Relaxed crystal structures

Ba2V2O7 (P-1), relaxed in HSE06:
{"group": "P-1", "cell": {"a": 7.388, "b": 7.416, "c": 13.562, "alpha": 81.51, "beta": 88.2, "gamma": 89.23}, "sites": [["Ba", "2i", 0.0846, 0.3331, 0.1571], ["Ba", "2i", 0.2304, 0.7291, 0.3495], ["Ba", "2i", 0.3329, 0.2813, 0.8609], ["Ba", "2i", 0.3625, 0.8722, 0.6403], ["V", "2i", 0.1575, 0.8069, 0.0866], ["V", "2i", 0.1712, 0.1928, 0.4133], ["V", "2i", 0.2297, 0.3972, 0.6063], ["V", "2i", 0.4275, 0.7992, 0.8938], ["O", "2i", 0.0058, 0.3223, 0.9505], ["O", "2i", 0.0036, 0.1263, 0.3486], ["O", "2i", 0.0649, 0.9559, 0.1524], ["O", "2i", 0.0974, 0.2805, 0.5258], ["O", "2i", 0.0923, 0.4301, 0.7024], ["O", "2i", 0.2898, 0.6641, 0.1614], ["O", "2i", 0.291, 0.3461, 0.3378], ["O", "2i", 0.2945, 0.9111, 0.9806], ["O", "2i", 0.2993, 0.6628, 0.8357], ["O", "2i", 0.3118, 0.0134, 0.4447], ["O", "2i", 0.3041, 0.5936, 0.5448], ["O", "2i", 0.4004, 0.2641, 0.6542], ["O", "2i", 0.3971, 0.3119, 0.0515], ["O", "2i", 0.4996, 0.0344, 0.1939]]}

V2O5 (Pmmn), relaxed in HSE06:
{"group": "Pmmn", "origin": 2, "cell": {"a": 11.306, "b": 3.547, "c": 4.824}, "sites": [["V", "4f", 0.1009, 0.25, 0.8912], ["O", "4f", 0.1051, 0.25, 0.5705], ["O", "4f", 0.9317, 0.25, 0.0098], ["O", "2a", 0.25, 0.25, 0.0006]]}

V2O5 (C2/m), relaxed in HSE06:
{"group": "C2/m", "cell": {"a": 11.229, "b": 3.553, "c": 4.848, "beta": 88.57}, "sites": [["V", "4i", 0.1482, 0, 0.1099], ["O", "4i", 0.1419, 0, 0.4294], ["O", "4i", 0.3183, 0, 0.9893], ["O", "2a", 0, 0, 0]]}

V2O5 (P4/n), relaxed in HSE06:
{"group": "P4/n", "origin": 2, "cell": {"a": 6.352, "c": 4.848}, "sites": [["V", "2a", 0.25, 0.75, 0], ["V", "2c", 0.25, 0.25, 0.2941], ["O", "2c", 0.25, 0.25, 0.6141], ["O", "8g", 0.0337, 0.729, 0.7989]]}

V2O5 (P4/nmm), relaxed in HSE06:
{"group": "P4/nmm", "origin": 2, "cell": {"a": 6.371, "c": 4.838}, "sites": [["V", "2a", 0.75, 0.25, 0], ["V", "2c", 0.25, 0.25, 0.2946], ["O", "2c", 0.25, 0.25, 0.6153], ["O", "8i", 0.25, 0.9664, 0.2019]]}

V2O5 (P4/nmm), relaxed in HSE06:
{"group": "P4/nmm", "origin": 2, "cell": {"a": 6.45, "c": 4.71}, "sites": [["V", "2a", 0.75, 0.25, 0], ["V", "2c", 0.25, 0.25, 0.1129], ["O", "2c", 0.25, 0.25, 0.7839], ["O", "8i", 0.25, 0.9671, 0.2039]]}

V2O5 (P42/mbc), relaxed in HSE06:
{"group": "P4_2/mbc", "cell": {"a": 10.193, "c": 9.032}, "sites": [["V", "4b", 0, 0, 0.25], ["V", "4d", 0, 0.5, 0.25], ["V", "8h", 0.0732, 0.2539, 0], ["O", "8h", 0.2207, 0.2888, 0], ["O", "16i", 0.0572, 0.1225, 0.1421], ["O", "16i", -0.0004, 0.3646, 0.1419]]}

V2O5 (P4mm), relaxed in HSE06:
{"group": "P4mm", "cell": {"a": 6.41, "c": 4.789}, "sites": [["V", "2c", 0.5, 0, 0], ["V", "1a", 0, 0, 0.2935], ["V", "1b", 0.5, 0.5, 0.889], ["O", "1a", 0, 0, 0.6173], ["O", "1b", 0.5, 0.5, 0.2127], ["O", "4e", 0.2828, 0, 0.2009], ["O", "4f", 0.2165, 0.5, 0.7966]]}
